Relaxed structures from a DFT study of an N vacancy near the interface of SiO2 on Si3N4

They can include metastable forms and reference structures, such as a clean host or a free molecule. Learned potentials proposed many of the starting structures, and made any amorphous part.

A periodic cell (H11N80O75Si97, charge -3), relaxed in r2SCAN:
263
Lattice="11.3 0 0 0 11.3 0 0.0291 0.0511 25.4063" pbc="T T T"
Si 1.056 7.914 -0.001
O 6.319 10.115 0.133
Si 6.888 8.596 0.25
Si 3.232 9.704 0.323
O 10.53 10.562 0.3
O 9.01 5.907 0.372
N 1.797 6.439 0.352
N 10.728 7.836 0.437
Si 9.642 2.232 0.684
O 5.022 5.892 0.766
N 4.207 8.334 0.803
O 11.112 2.908 0.881
N 1.696 9.236 0.893
Si 1.182 1.98 1.022
Si 6.154 4.773 1.089
N 3.801 11.119 1.085
N 8.336 3.09 1.31
Si 3.499 3.808 1.318
Si 5.534 10.887 1.287
Si 10.015 6.598 1.453
N 6.295 1.017 1.602
O 2.584 2.507 1.627
N 5.111 3.485 1.705
N 9.277 0.838 1.791
N 6.654 7.927 1.822
Si 10.646 11.106 1.875
N 11.203 5.465 2.011
Si 1.524 6.091 1.981
Si 7.798 1.58 2.087
N 0.718 0.84 2.167
N 2.73 4.93 2.327
N 7.127 5.26 2.434
Si 5.054 8.374 2.374
Si 1.331 9.157 2.605
Si 5.533 2.125 2.725
Si 8.054 3.875 2.842
N 11.009 9.75 2.835
N 5.231 10.015 2.785
N 9.163 7.083 2.933
Si 3.786 10.991 2.9
Si 7.409 6.899 2.991
N 1.47 7.498 3.087
H 10.288 9.084 3.085
N 7.083 2.526 3.405
H 3.623 6.836 3.418
Si 10.982 4.577 3.489
N 2.433 10.13 3.525
N 4.325 1.237 3.612
N 4.42 7.41 3.642
N 0.897 3.386 3.704
Si 0.751 1.655 3.807
N 9.494 3.817 3.783
Si 2.403 4.2 3.852
H 9.799 1.924 4.139
N 10.507 1.243 4.377
Si 9.656 6.675 4.606
N 6.814 7.366 4.59
N 2.423 5.619 4.736
N 11.16 5.935 4.653
Si 1.336 6.859 4.753
N 1.99 1.096 4.86
N 3.451 3.474 4.972
Si 3.551 1.809 5.137
N 8.399 5.529 5.124
Si 1.933 10.682 5.126
Si 5.214 7.138 5.152
H 7.384 2.426 5.257
Si 8.995 4.003 5.534
N 0.375 10.349 5.634
Si 10.299 0.203 5.665
N 8.996 10.45 5.812
N 9.306 7.689 5.935
N 8.046 2.675 5.99
Si 3.299 4.915 5.989
N 4.848 5.615 6.017
Si 7.781 6.85 5.972
Si 7.258 10.547 6.006
N 1.813 7.636 6.227
N 3.046 10.119 6.312
H 10.772 5.029 6.523
N 4.973 8.219 6.493
N 4.14 1.475 6.684
N 10.106 4.306 6.758
Si 3.294 8.477 6.811
H 5.442 10.513 6.817
Si 9.232 9.113 6.902
N 10.578 0.707 7.245
Si 4.177 11.134 7.163
N 7.495 9.199 7.252
Si 0.311 10.591 7.348
N 2.231 5.064 7.376
N 6.947 6.555 7.409
Si 5.764 5.258 7.467
Si 7.435 2.459 7.609
N 6.085 3.598 7.683
Si 1.797 6.702 7.769
Si 6.247 8.149 7.776
N 10.695 9.262 7.946
N 6.435 1.139 8.027
N 1.488 0.198 8.186
Si 4.886 2.4 8.207
N 0.507 3.031 8.348
Si 10.181 3.721 8.347
N 3.126 7.636 8.329
Si 0.245 1.371 8.484
N 8.878 2.627 8.537
Si 1.946 3.9 8.642
N 3.316 2.986 8.882
N 4.841 5.529 8.861
N 0.531 6.897 8.938
N 4.094 10.945 8.873
Si 0.192 8.575 9.298
Si 5.687 0.409 9.403
N 5.603 8.139 9.42
Si 4.282 7.006 9.45
Si 2.471 11.021 9.499
H 5.178 4.922 9.6
N 10.146 4.814 9.676
Si 9.002 1.563 9.937
N 1.646 9.525 9.876
N 10.828 1.08 10.015
N 5.084 1.852 10.012
N 1.69 4.778 10.151
Si 0.206 5.678 10.215
N 6.565 10.583 10.214
Si 8.432 10.591 10.194
H 9.574 4.381 10.414
Si 3.509 2.277 10.482
N 2.25 1.036 10.722
Si 5.91 9.162 10.793
N 10.891 8.626 10.889
N 3.822 6.51 11.041
H 8.745 6.98 11.083
N 8.578 2.464 11.265
Si 0.498 0.857 11.391
Si 2.882 5.025 11.353
Si 1.122 9.205 11.472
N 3.607 3.505 11.765
Si 9.931 7.515 11.752
N 11.149 6.231 11.86
N 4.478 9.191 11.878
O 7.033 8.812 11.973
N 8.7 11.006 12.086
Si 3.744 7.678 12.299
N 0.861 10.65 12.304
Si 8.98 1.406 12.45
N 2.019 8.039 12.436
N 10.804 1.623 12.642
O 2.206 5.439 12.791
Si 7.467 10.159 12.847
O 5.605 4.802 12.909
Si 1.125 6.632 12.938
N 6.04 11.173 13.009
Si 4.515 3.611 13.25
N 9.641 8.232 13.286
H 10.075 9.153 13.31
Si 4.614 10.278 13.261
O 3.235 11.107 13.501
O 5.376 2.336 13.674
O 8.029 1.64 13.817
N 4.64 7.085 13.751
Si 1.667 10.757 13.784
Si 6.018 6.028 13.875
O 7.445 6.853 13.898
Si 6.478 1.222 13.971
Si 0.153 1.916 14.125
O 1.226 3.124 14.208
Si 8.403 8.089 14.446
O 0.831 6.884 14.54
N 7.613 9.606 14.557
O 0.972 0.608 14.666
O 3.616 3.863 14.654
O 1.484 9.465 14.725
N 4.867 9.581 14.869
O 10.324 2.26 15.229
Si 4.518 7.967 15.222
O 6.226 5.215 15.29
Si 2.27 3.36 15.415
Si 1.526 8.042 15.447
O 6.305 0.597 15.493
Si 6.31 10.256 15.554
O 3.053 7.681 15.841
O 9.072 7.854 15.927
O 2.471 1.947 16.267
O 5.611 7.438 16.342
O 1.519 4.407 16.481
Si 6.339 6.019 16.673
Si 10.277 2.042 16.802
O 10.48 5.838 16.796
O 0.828 8.24 16.901
O 8.794 1.556 17.165
Si 9.287 6.863 17.17
O 6.228 9.983 17.194
Si 1.725 0.934 17.339
O 0.119 1.022 17.304
O 7.824 6.156 17.328
Si 0.188 4.719 17.385
O 1.991 10.603 17.466
O 10.566 3.415 17.588
O 5.506 5.146 17.72
Si 1.24 9.282 18.077
O 4.733 2.8 18.345
Si 8.013 1.797 18.539
O 7.321 3.265 18.596
O 9.673 7.564 18.611
Si 5.886 10.773 18.559
O 4.427 0.166 18.724
O 6.873 0.715 18.725
O 2.305 1.569 18.728
Si 5.842 3.928 18.7
O 11.125 9.749 18.736
O 0.567 5.181 18.886
Si 3.874 1.647 19.092
O 2.108 8.438 19.203
Si 10.004 8.876 19.512
O 9.083 1.5 19.715
O 8.595 9.62 19.77
O 6.064 9.839 19.894
O 5.755 4.634 20.153
O 3.852 6.585 20.19
Si 0.745 4.996 20.474
Si 2.519 7.491 20.47
O 3.964 2.13 20.638
O 1.854 3.827 20.665
Si 7.385 9.85 20.836
O 1.339 6.452 20.936
O 10.621 8.742 21.028
Si 4.852 5.623 21.054
Si 8.982 0.989 21.244
O 10.672 4.552 21.28
Si 3.144 3.253 21.459
O 7.67 11.331 21.496
O 10.243 0.053 21.629
O 2.899 8.454 21.731
O 3.995 4.555 21.931
O 8.971 2.411 22.033
O 5.81 6.534 21.961
O 7.286 8.706 21.988
Si 10.844 9.936 22.134
O 1.123 10.243 22.373
Si 10.06 3.553 22.452
O 2.666 2.46 22.757
Si 6.829 7.398 22.868
O 11.303 2.669 22.965
Si 2.194 9.188 22.98
O 8.108 6.475 23.268
O 10.14 9.415 23.486
Si 1.425 2.924 23.655
O 9.363 4.337 23.688
O 1.464 4.605 23.727
O 1.284 8.125 23.805
O 3.68 6.529 23.997
O 3.227 9.815 24.069
Si 8.352 5.36 24.445
N 6.125 7.769 24.38
Si 2.546 5.487 24.583
H 9.512 1.825 24.709
O 1.537 1.849 24.859
O 6.945 4.742 25.009
Si 4.719 7.143 25.126
Si 9.979 9.236 25.089
O 3.366 4.217 25.168
O 8.453 8.863 25.324

A periodic cell (H11N80O75Si97, charge -2, net moment 1 μB), relaxed in r2SCAN:
263
Lattice="11.3 0 0 0 11.3 0 0.0291 0.0511 25.4063" pbc="T T T"
O 6.307 10.129 0.142
Si 6.879 8.611 0.251
Si 3.224 9.715 0.325
O 10.521 10.576 0.311
O 9.008 5.906 0.372
N 1.793 6.45 0.352
N 10.722 7.849 0.435
Si 9.632 2.239 0.69
O 5.013 5.901 0.771
N 4.196 8.344 0.806
O 11.098 2.92 0.898
N 1.686 9.247 0.892
Si 1.17 1.995 1.035
Si 6.146 4.782 1.089
N 3.787 11.131 1.096
N 8.32 3.093 1.313
Si 3.492 3.817 1.325
Si 5.521 10.895 1.299
Si 10.01 6.609 1.443
N 6.284 1.022 1.626
O 2.571 2.522 1.646
N 5.102 3.494 1.717
N 9.27 0.849 1.809
N 6.642 7.941 1.824
Si 10.636 11.116 1.884
N 11.201 5.482 2.012
Si 1.522 6.105 1.979
Si 7.789 1.585 2.101
N 0.706 0.858 2.187
N 2.728 4.945 2.338
N 7.12 5.272 2.433
Si 5.041 8.384 2.376
Si 1.315 9.167 2.599
Si 5.527 2.137 2.737
Si 8.046 3.887 2.834
N 10.996 9.759 2.845
N 5.21 10.022 2.797
N 9.156 7.101 2.924
Si 3.769 10.996 2.906
Si 7.4 6.913 2.982
N 1.468 7.512 3.089
H 10.271 9.081 3.051
N 7.077 2.543 3.417
H 3.621 6.831 3.412
Si 10.977 4.599 3.485
N 2.404 10.147 3.53
N 4.309 1.249 3.627
N 4.406 7.416 3.647
N 0.89 3.407 3.721
Si 0.739 1.676 3.819
N 9.49 3.836 3.775
Si 2.395 4.216 3.859
H 9.783 1.928 4.121
N 10.5 1.276 4.405
Si 9.651 6.714 4.591
N 6.802 7.365 4.587
N 2.416 5.636 4.745
N 11.15 5.963 4.657
Si 1.328 6.877 4.749
N 1.973 1.106 4.89
N 3.43 3.481 4.999
Si 3.537 1.816 5.131
N 8.413 5.554 5.125
Si 5.21 7.142 5.147
Si 1.888 10.686 5.122
H 7.435 2.416 5.226
Si 9.007 4.028 5.514
Si 10.266 0.25 5.697
N 0.332 10.367 5.66
N 9.279 7.749 5.908
N 8.933 10.568 5.909
N 8.078 2.687 5.975
Si 3.287 4.935 5.992
N 4.849 5.606 6.023
Si 7.777 6.867 5.957
N 1.799 7.65 6.236
N 3.01 10.109 6.297
Si 7.182 10.826 6.273
H 10.762 5.071 6.513
N 4.967 8.212 6.501
N 4.137 1.475 6.71
H 5.395 10.506 6.718
N 10.108 4.336 6.75
Si 3.291 8.473 6.81
Si 9.163 9.17 6.871
Si 4.132 11.103 7.136
N 10.594 0.764 7.273
N 2.219 5.092 7.383
Si 5.786 5.223 7.445
N 6.956 6.541 7.4
N 7.479 9.238 7.357
Si 0.273 10.611 7.369
Si 7.464 2.395 7.565
N 6.06 3.509 7.642
Si 1.785 6.727 7.769
Si 6.252 8.142 7.775
N 6.783 0.838 7.87
N 10.62 9.311 7.99
Si 4.707 2.496 8.123
N 1.498 0.197 8.193
Si 10.174 3.763 8.332
N 3.13 7.629 8.336
N 0.494 3.07 8.354
Si 0.289 1.405 8.475
N 8.873 2.665 8.55
Si 1.901 3.961 8.648
N 4.115 10.862 8.836
N 3.254 3.035 8.887
N 4.88 5.5 8.856
N 0.515 6.918 8.939
Si 5.749 0.348 9.199
Si 0.157 8.589 9.293
Si 4.296 6.984 9.437
N 5.608 8.126 9.428
Si 2.49 10.985 9.487
H 5.249 4.934 9.613
N 5.102 1.815 9.747
N 10.14 4.85 9.671
Si 9.106 1.648 9.94
N 1.627 9.517 9.87
N 10.872 1.131 10.026
N 1.68 4.805 10.163
Si 0.202 5.708 10.221
N 6.57 10.589 10.192
Si 8.335 10.802 10.323
Si 3.549 2.252 10.429
H 9.548 4.448 10.403
N 2.31 1.011 10.707
Si 5.903 9.153 10.788
N 10.853 8.647 10.895
N 3.846 6.488 11.032
H 8.745 6.985 11.122
N 8.577 2.438 11.289
Si 2.906 5.008 11.338
Si 0.538 0.854 11.402
Si 1.118 9.193 11.466
N 3.664 3.475 11.713
Si 9.94 7.51 11.786
N 11.155 6.237 11.869
O 7.074 8.821 11.926
N 4.493 9.178 11.88
N 8.681 10.991 12.098
Si 3.756 7.658 12.289
N 0.888 10.645 12.299
N 2.025 8.016 12.407
Si 9.011 1.397 12.483
N 10.815 1.597 12.656
O 2.227 5.409 12.778
O 5.611 4.79 12.901
Si 1.151 6.609 12.938
Si 7.464 10.119 12.89
N 6.052 11.149 13.004
Si 4.533 3.589 13.238
N 9.639 8.215 13.319
Si 4.62 10.263 13.269
H 10.173 9.072 13.437
O 3.249 11.107 13.497
O 5.408 2.317 13.639
N 4.642 7.072 13.744
O 8.047 1.601 13.829
Si 1.687 10.742 13.79
Si 6.02 6.012 13.877
O 7.443 6.847 13.887
Si 6.487 1.196 13.978
Si 0.165 1.894 14.146
O 1.243 3.095 14.199
O 0.856 6.867 14.534
Si 8.401 8.059 14.478
O 3.627 3.825 14.631
N 7.605 9.58 14.575
O 0.974 0.578 14.672
O 1.514 9.432 14.701
N 4.866 9.564 14.869
O 10.33 2.245 15.232
Si 4.525 7.946 15.224
O 6.236 5.196 15.284
Si 2.281 3.338 15.416
O 6.3 0.577 15.492
Si 1.543 8.022 15.457
Si 6.296 10.236 15.581
O 3.067 7.654 15.851
O 9.069 7.84 15.951
O 2.472 1.927 16.266
O 5.637 7.422 16.323
O 1.53 4.396 16.465
Si 6.35 5.996 16.675
Si 10.278 2.036 16.813
O 10.497 5.832 16.798
O 0.832 8.237 16.894
O 8.789 1.565 17.161
Si 9.296 6.841 17.194
O 6.205 9.968 17.208
O 0.118 1.01 17.303
O 7.834 6.125 17.327
Si 1.725 0.923 17.353
Si 0.207 4.712 17.389
O 1.99 10.593 17.467
O 10.581 3.41 17.585
O 5.499 5.134 17.712
Si 1.237 9.274 18.084
O 4.721 2.797 18.353
Si 8.006 1.795 18.539
O 7.31 3.26 18.596
O 9.676 7.544 18.629
Si 5.875 10.769 18.578
O 4.419 0.165 18.736
O 6.871 0.706 18.706
O 2.299 1.568 18.736
Si 5.832 3.924 18.708
O 11.117 9.735 18.73
O 0.591 5.171 18.885
Si 3.867 1.646 19.109
O 2.106 8.43 19.202
Si 10.001 8.867 19.524
O 9.079 1.497 19.708
O 8.588 9.606 19.77
O 6.06 9.837 19.906
O 5.752 4.64 20.153
O 3.848 6.583 20.196
Si 0.75 4.993 20.48
Si 2.517 7.49 20.477
O 3.961 2.126 20.652
O 1.858 3.826 20.677
Si 7.386 9.848 20.844
O 1.334 6.452 20.938
O 10.623 8.746 21.036
Si 4.85 5.625 21.063
Si 8.982 0.992 21.241
O 10.672 4.551 21.276
Si 3.145 3.253 21.475
O 7.671 11.333 21.491
O 10.246 0.058 21.62
O 2.896 8.46 21.73
O 4 4.553 21.942
O 8.969 2.415 22.027
O 5.808 6.539 21.966
O 7.287 8.71 21.997
Si 10.845 9.946 22.138
O 1.124 10.253 22.374
Si 10.057 3.556 22.451
O 2.665 2.462 22.774
Si 6.825 7.403 22.874
O 11.298 2.673 22.971
Si 2.193 9.197 22.979
O 8.104 6.481 23.274
O 10.136 9.435 23.491
Si 1.419 2.929 23.663
O 9.355 4.338 23.686
O 1.459 4.611 23.73
O 1.281 8.133 23.802
O 3.676 6.535 23.999
O 3.223 9.824 24.072
Si 8.347 5.362 24.445
N 6.118 7.78 24.384
Si 2.54 5.494 24.584
H 9.509 1.825 24.718
O 1.525 1.861 24.875
O 6.938 4.748 25.013
Si 4.712 7.152 25.128
Si 9.971 9.252 25.091
O 3.357 4.225 25.178
O 8.446 8.877 25.332
Si 1.079 7.975 25.4

A periodic cell (H11N80O75Si97, charge -4, net moment 1 μB), relaxed in r2SCAN:
263
Lattice="11.3 0 0 0 11.3 0 0.0291 0.0511 25.4063" pbc="T T T"
Si 1.052 7.895 0.002
O 6.312 10.093 0.129
Si 6.889 8.577 0.247
Si 3.235 9.672 0.333
O 10.537 10.547 0.304
O 9.015 5.894 0.367
N 1.787 6.42 0.352
N 10.723 7.82 0.427
Si 9.641 2.207 0.694
O 5.032 5.858 0.749
N 4.207 8.299 0.793
O 11.112 2.89 0.868
N 1.697 9.206 0.903
Si 1.184 1.966 1.029
Si 6.164 4.742 1.094
N 3.802 11.087 1.089
N 8.34 3.068 1.323
Si 3.499 3.8 1.342
Si 5.536 10.859 1.297
Si 10.014 6.586 1.459
N 6.302 0.99 1.609
O 2.582 2.497 1.632
N 5.114 3.458 1.703
N 9.279 0.813 1.793
N 6.658 7.894 1.804
Si 10.653 11.088 1.888
N 11.2 5.454 2.015
Si 1.522 6.077 1.99
Si 7.8 1.555 2.106
N 0.717 0.83 2.171
N 2.735 4.936 2.338
N 7.134 5.243 2.433
Si 5.057 8.33 2.37
Si 1.333 9.113 2.623
Si 5.532 2.096 2.736
N 11.013 9.721 2.833
N 5.229 9.967 2.777
Si 8.058 3.86 2.853
N 9.167 7.089 2.923
Si 3.787 10.937 2.907
Si 7.414 6.887 2.999
N 1.492 7.459 3.109
H 10.283 9.085 3.127
N 7.083 2.511 3.409
H 3.654 6.749 3.39
Si 10.987 4.582 3.51
N 2.419 10.105 3.532
N 4.339 1.166 3.598
N 4.413 7.368 3.626
N 0.905 3.393 3.711
Si 0.748 1.665 3.814
N 9.492 3.832 3.798
Si 2.432 4.201 3.872
H 9.812 1.972 4.146
N 10.499 1.265 4.375
Si 9.671 6.715 4.609
N 6.799 7.381 4.57
N 11.163 5.941 4.662
N 1.989 1.085 4.85
N 3.552 3.422 4.836
N 2.453 5.548 4.842
Si 1.379 6.799 4.795
Si 3.562 1.78 5.078
N 8.412 5.579 5.116
Si 5.205 7.112 5.147
Si 1.888 10.674 5.123
H 7.464 2.392 5.232
Si 8.994 4.053 5.549
N 0.324 10.389 5.641
Si 10.255 0.266 5.696
N 9.294 7.771 5.899
N 8.924 10.587 5.909
N 8.098 2.685 5.977
N 4.892 5.589 5.981
Si 7.778 6.909 5.955
Si 3.382 4.74 6.11
N 1.783 7.654 6.236
N 2.994 10.106 6.306
Si 7.159 10.86 6.286
N 4.945 8.197 6.488
H 10.701 5.131 6.614
N 4.12 1.475 6.671
H 5.372 10.497 6.685
N 10.044 4.389 6.817
Si 3.276 8.463 6.812
Si 9.159 9.197 6.882
Si 4.126 11.117 7.134
N 10.594 0.785 7.259
N 7.452 9.231 7.295
N 2.125 5.11 7.415
Si 5.796 5.216 7.417
N 6.96 6.556 7.392
Si 0.283 10.636 7.357
Si 7.453 2.386 7.569
N 6.097 3.52 7.631
N 6.807 0.802 7.815
Si 1.748 6.73 7.78
Si 6.239 8.146 7.764
Si 4.572 2.668 7.998
N 10.655 9.32 7.962
N 1.484 0.23 8.198
N 3.107 7.631 8.34
N 0.418 3.083 8.406
Si 10.108 3.772 8.393
Si 0.243 1.413 8.507
N 8.835 2.657 8.579
Si 1.815 3.994 8.677
N 4.894 5.514 8.841
N 4.104 10.892 8.824
N 3.149 3.051 8.915
N 0.484 6.948 8.964
Si 5.748 0.414 9.18
Si 0.149 8.625 9.302
Si 4.291 6.991 9.424
N 5.592 8.147 9.418
Si 2.49 11.011 9.481
N 5.072 1.899 9.637
H 5.269 4.948 9.595
N 10.087 4.877 9.72
N 1.636 9.54 9.876
N 10.844 1.093 10.044
Si 8.998 1.592 9.97
N 1.622 4.825 10.209
Si 0.157 5.74 10.243
Si 8.401 10.635 10.196
N 6.513 10.669 10.22
Si 3.544 2.264 10.399
H 9.546 4.427 10.471
N 2.319 1.009 10.723
Si 5.887 9.214 10.759
N 10.882 8.669 10.914
N 3.832 6.499 11.027
H 8.735 7.033 11.12
N 8.593 2.491 11.313
Si 2.879 5.021 11.34
Si 0.527 0.856 11.399
Si 1.133 9.213 11.471
N 3.656 3.493 11.714
Si 9.927 7.564 11.781
N 11.125 6.269 11.899
N 4.464 9.208 11.876
O 7.009 8.851 11.951
N 8.692 11.022 12.111
Si 3.751 7.679 12.276
N 0.891 10.655 12.319
N 2.027 8.034 12.432
Si 8.99 1.409 12.477
N 10.819 1.607 12.662
O 2.217 5.431 12.793
Si 7.453 10.172 12.846
O 5.623 4.81 12.893
Si 1.136 6.631 12.939
N 6.032 11.185 13.031
Si 4.532 3.614 13.22
N 9.642 8.28 13.316
H 10.044 9.216 13.322
Si 4.607 10.285 13.26
O 3.245 11.135 13.534
O 5.399 2.353 13.671
N 4.652 7.087 13.739
Si 1.682 10.76 13.801
O 8.039 1.639 13.856
Si 6.032 6.036 13.859
O 7.456 6.869 13.895
Si 6.484 1.228 13.989
Si 0.166 1.904 14.137
O 1.248 3.105 14.202
O 0.848 6.879 14.547
Si 8.399 8.11 14.457
O 3.629 3.862 14.633
N 7.598 9.616 14.567
O 0.971 0.594 14.701
O 1.518 9.459 14.735
N 4.857 9.579 14.873
O 10.345 2.277 15.242
Si 4.527 7.96 15.213
O 6.248 5.214 15.271
Si 2.29 3.357 15.403
Si 1.547 8.033 15.449
O 6.289 0.604 15.513
Si 6.294 10.26 15.554
O 3.07 7.66 15.849
O 9.063 7.861 15.943
O 2.49 1.949 16.269
O 5.623 7.429 16.335
O 1.526 4.399 16.472
Si 6.351 6.01 16.658
Si 10.289 2.047 16.811
O 10.488 5.837 16.795
O 0.844 8.234 16.903
O 8.806 1.553 17.167
Si 9.291 6.858 17.172
O 6.22 9.975 17.197
Si 1.737 0.934 17.334
O 0.13 1.029 17.317
O 7.832 6.141 17.328
Si 0.2 4.718 17.381
O 1.998 10.602 17.47
O 10.572 3.419 17.601
O 5.516 5.127 17.697
Si 1.249 9.278 18.077
O 4.742 2.789 18.342
Si 8.021 1.786 18.539
O 7.329 3.255 18.597
O 9.681 7.551 18.616
Si 5.891 10.764 18.563
O 4.434 0.158 18.736
O 6.881 0.704 18.722
O 2.315 1.565 18.727
Si 5.85 3.92 18.69
O 11.13 9.741 18.733
O 0.586 5.179 18.881
Si 3.882 1.641 19.095
O 2.114 8.436 19.208
Si 10.012 8.866 19.514
O 9.09 1.487 19.713
O 8.602 9.61 19.767
O 6.074 9.83 19.898
O 5.76 4.633 20.137
O 3.853 6.575 20.184
Si 0.755 4.987 20.471
Si 2.523 7.485 20.473
O 3.974 2.124 20.639
O 1.867 3.821 20.66
Si 7.396 9.837 20.839
O 1.342 6.444 20.934
Si 4.858 5.617 21.048
O 10.629 8.731 21.027
Si 8.994 0.977 21.244
O 10.682 4.537 21.273
Si 3.151 3.245 21.462
O 7.682 11.319 21.496
O 10.257 11.341 21.62
O 2.906 8.441 21.734
O 4.009 4.544 21.925
O 5.819 6.53 21.945
O 8.983 2.4 22.029
O 7.3 8.69 21.984
Si 10.854 9.925 22.139
O 1.134 10.228 22.367
Si 10.075 3.54 22.454
O 2.675 2.448 22.757
Si 6.837 7.382 22.869
O 11.318 2.654 22.957
Si 2.198 9.171 22.988
O 8.111 6.449 23.259
O 10.146 9.412 23.486
Si 1.435 2.909 23.664
O 9.376 4.326 23.682
O 1.472 4.589 23.718
O 1.282 8.111 23.804
O 3.68 6.502 23.994
O 3.228 9.797 24.074
Si 8.358 5.342 24.449
N 6.125 7.751 24.37
Si 2.543 5.469 24.596
H 9.504 1.81 24.715
O 1.544 1.832 24.862
O 6.957 4.712 25.006
Si 4.725 7.114 25.121
Si 9.98 9.226 25.093
O 3.353 4.198 25.185
O 8.45 8.854 25.298
